Relaxed structures: HgI2 on WS2

In the stack, the two sheets are strained by up to about 3% to share a cell.

The stack (Hg7I14S30W15), relaxed in r2SCAN+rVV10:
66
Lattice="9.6344 0 0 1.7701 13.6947 0 0 0 24.2598" pbc="T T F"
S 3.234 1.828 7.006
S 6.447 1.827 7.006
S 9.657 1.828 7.004
S 1.663 4.566 7.005
S 4.874 4.566 7.006
S 8.083 4.567 7.004
S 3.301 7.305 7.004
S 6.512 7.305 7.006
S 9.723 7.306 7.004
S 1.728 10.043 7.006
S 4.937 10.043 7.002
S 8.151 10.043 7.005
S 3.365 12.785 7.006
S 6.576 12.784 7.004
S 9.789 12.783 7.004
W 1.636 2.736 8.565
W 4.849 2.737 8.564
W 8.059 2.737 8.563
W 3.276 5.475 8.565
W 6.486 5.475 8.565
W 9.699 5.474 8.561
W 1.703 8.213 8.562
W 4.914 8.213 8.561
W 8.125 8.213 8.565
W 3.34 10.953 8.563
W 6.552 10.952 8.56
W 9.764 10.952 8.565
W 4.979 13.693 8.564
W 8.19 13.692 8.563
W 11.402 13.692 8.563
S 3.236 1.828 10.124
S 6.447 1.828 10.124
S 9.654 1.827 10.12
S 1.661 4.566 10.126
S 4.874 4.565 10.124
S 8.087 4.568 10.118
S 3.302 7.309 10.12
S 6.512 7.305 10.127
S 9.726 7.303 10.116
S 1.729 10.041 10.124
S 4.938 10.044 10.108
S 8.15 10.044 10.125
S 3.366 12.784 10.126
S 6.576 12.781 10.118
S 9.788 12.786 10.12
I 5.129 0.173 13.659
I 1.253 2.128 13.66
I 7.007 4.081 13.66
I 3.132 6.036 13.659
I 8.889 7.998 13.662
I 5.016 9.951 13.668
I 10.775 11.907 13.66
Hg 0.31 0.17 15.463
Hg 6.067 2.127 15.463
Hg 2.192 4.084 15.463
Hg 7.949 6.041 15.463
Hg 4.075 7.997 15.464
Hg 9.833 9.952 15.464
Hg 5.956 11.909 15.464
I 8.007 1.148 17.264
I 4.13 3.105 17.265
I 9.888 5.061 17.264
I 6.012 7.017 17.264
I 2.136 8.973 17.264
I 7.895 10.93 17.264
I 4.018 12.887 17.264
